Relaxed structures from a DFT study of a free-standing (-101) film of 8 cation layers cut from monoclinic (P21/c) Hf0.5Zr0.5O2; Hf and Zr in alternate planes, at -3% biaxial strain, bare

They can include metastable forms, forms that only their symmetry keeps from distorting, and reference structures, such as a clean host or a free molecule. Many lattices were held, and may come from another functional. Learned potentials proposed many of the starting structures, and made any amorphous part.

A bulk crystal (Hf0.5Zr0.5O2), relaxed in r2SCAN+rVV10 with the lattice of the film's plane held:
{"group": "P2_1", "cell": {"a": 5.192, "b": 5.053, "c": 5.328, "beta": 103.35}, "sites": [["Hf", "2a", 0.2771, 0.0443, 0.9569], ["O", "2a", 0.0531, 0.3069, 0.107], ["O", "2a", 0.056, 0.1899, 0.6091], ["O", "2a", 0.4492, 0.7494, 0.7336], ["O", "2a", 0.4494, 0.7533, 0.2293], ["Zr", "2a", 0.2763, 0.4563, 0.4562]]}

A film (8 Hf, 32 O and 8 Zr atoms), relaxed in r2SCAN+rVV10:
48
Lattice="5.0526 0 0 0 6.5244 0 0 0 30.4" pbc="T T F"
O 0.544 2.848 6.997
Hf 0.1 1.138 7.926
O 1.18 5.833 7.885
O 3.771 6.058 8.063
Zr 4.915 4.275 8.257
O 3.796 2.458 8.67
O 1.376 1.376 9.386
Zr 2.327 5.98 9.631
O 1.238 4.062 9.845
O 3.765 4.481 10.211
Hf 2.719 2.62 10.385
O 3.557 0.764 10.725
O 1.012 6.138 11.319
Hf 0.202 4.324 11.82
O 1.245 2.423 11.976
O 3.79 2.817 12.237
Zr 4.832 0.895 12.357
O 4.023 5.572 12.864
O 1.498 4.495 13.409
Zr 2.296 2.622 13.89
O 1.262 0.704 14.039
O 3.781 1.126 14.299
Hf 2.729 5.762 14.459
O 3.517 3.903 14.933
O 0.99 2.789 15.464
Hf 0.203 0.93 15.938
O 1.255 5.565 16.098
O 3.788 5.988 16.358
Zr 4.823 4.069 16.508
O 4.025 2.196 16.989
O 1.497 1.12 17.532
Zr 2.306 5.796 18.041
O 1.264 3.876 18.16
O 3.77 4.268 18.421
Hf 2.729 2.368 18.577
O 3.537 0.554 19.079
O 1.03 5.929 19.67
Hf 0.193 4.072 20.012
O 1.24 2.211 20.186
O 3.765 2.631 20.552
Zr 4.855 0.713 20.767
O 3.906 5.317 21.015
O 1.276 4.236 21.723
Zr 2.391 2.418 22.142
O 1.246 0.634 22.335
O 3.707 0.861 22.513
Hf 2.628 5.555 22.473
O 3.07 3.845 23.403

A film (8 Hf, 32 O and 8 Zr atoms), relaxed in r2SCAN+rVV10:
48
Lattice="5.0526 0 0 0 6.5244 0 0 0 30.4" pbc="T T F"
O 2.011 4.577 7.007
O 1.385 0.978 7.895
Zr 2.448 2.838 7.887
O 3.854 1.204 8.074
Hf 2.706 5.983 8.29
O 3.808 4.172 8.659
O 1.162 3.045 9.363
Hf 0.236 1.144 9.63
O 1.33 5.763 9.837
O 3.859 6.188 10.209
Zr 4.886 4.3 10.379
O 4.035 2.438 10.721
O 1.531 1.317 11.321
Zr 2.35 6.018 11.826
O 1.324 4.089 11.994
O 3.83 4.486 12.255
Hf 2.779 2.59 12.359
O 3.57 0.751 12.866
O 1.039 6.161 13.41
Hf 0.26 4.297 13.888
O 1.307 2.398 14.02
O 3.84 2.823 14.285
Zr 4.878 0.912 14.462
O 4.072 5.567 14.931
O 1.546 4.484 15.469
Zr 2.351 2.614 15.939
O 1.314 0.704 16.117
O 3.832 1.128 16.38
Hf 2.786 5.754 16.511
O 3.565 3.891 16.99
O 1.043 2.777 17.534
Hf 0.252 0.938 18.041
O 1.304 5.566 18.145
O 3.849 5.963 18.406
Zr 4.877 4.035 18.575
O 4.057 2.211 19.08
O 1.509 1.091 19.679
Zr 2.36 5.754 20.022
O 1.334 3.866 20.191
O 3.857 4.29 20.563
Hf 2.763 2.385 20.77
O 3.691 0.484 21.036
O 1.284 5.881 21.743
Hf 0.18 4.07 22.11
O 1.328 2.324 22.325
Zr 4.974 0.691 22.514
O 3.911 2.55 22.506
O 4.538 5.476 23.393
